Relaxed crystal structures

Ti6ON5 (C2/m), relaxed in r2SCAN:
{"group": "C2/m", "cell": {"a": 5.196, "b": 9.009, "c": 5.193, "beta": 109.44}, "sites": [["Ti", "4i", 0.2597, 0, 0.7338], ["Ti", "8j", 0.2391, 0.3261, 0.743], ["O", "2a", 0, 0, 0], ["N", "2d", 0, 0.5, 0.5], ["N", "4g", 0, 0.3343, 0], ["N", "4h", 0, 0.1641, 0.5]]}

HfTiN (Pmn21), relaxed in r2SCAN:
{"group": "Pmn2_1", "cell": {"a": 3.136, "b": 5.214, "c": 5.074}, "sites": [["Hf", "2a", 0, 0.0635, 0.297], ["Ti", "2a", 0, 0.4346, 0.739], ["N", "2a", 0, 0.7293, 0.0246]]}
